Relaxed crystal structures

Be4TeO7 (F-43m), relaxed in PBE:
{"group": "F-43m", "cell": {"a": 7.659}, "sites": [["Be", "16e", 0.3728, 0.3728, 0.3728], ["Te", "4a", 0, 0, 0], ["O", "4c", 0.25, 0.25, 0.25], ["O", "24f", 0.2543, 0, 0]]}

BaGeTeO6 (P312), relaxed in PBE:
{"group": "P312", "cell": {"a": 5.182, "c": 5.871}, "sites": [["Ba", "1a", 0, 0, 0], ["Ge", "1d", "1/3", "2/3", 0.5], ["Te", "1f", "2/3", "1/3", 0.5], ["O", "6l", 0.3852, 0.9962, 0.3117]]}

SrGeTeO6 (P312), relaxed in PBE:
{"group": "P312", "cell": {"a": 5.148, "c": 5.488}, "sites": [["Sr", "1a", 0, 0, 0], ["Ge", "1d", "1/3", "2/3", 0.5], ["Te", "1f", "2/3", "1/3", 0.5], ["O", "6l", 0.3785, 0.9961, 0.3005]]}

CsNbTeO6 (Imma), relaxed in PBE:
{"group": "Imma", "cell": {"a": 7.434, "b": 7.337, "c": 10.459}, "sites": [["Cs", "4e", 0, 0.25, 0.6205], ["Te", "4a", 0, 0, 0], ["Nb", "4c", 0.25, 0.25, 0.25], ["O", "4e", 0, 0.25, 0.9275], ["O", "4e", 0, 0.25, 0.3102], ["O", "16j", 0.1868, 0.0572, 0.1222]]}
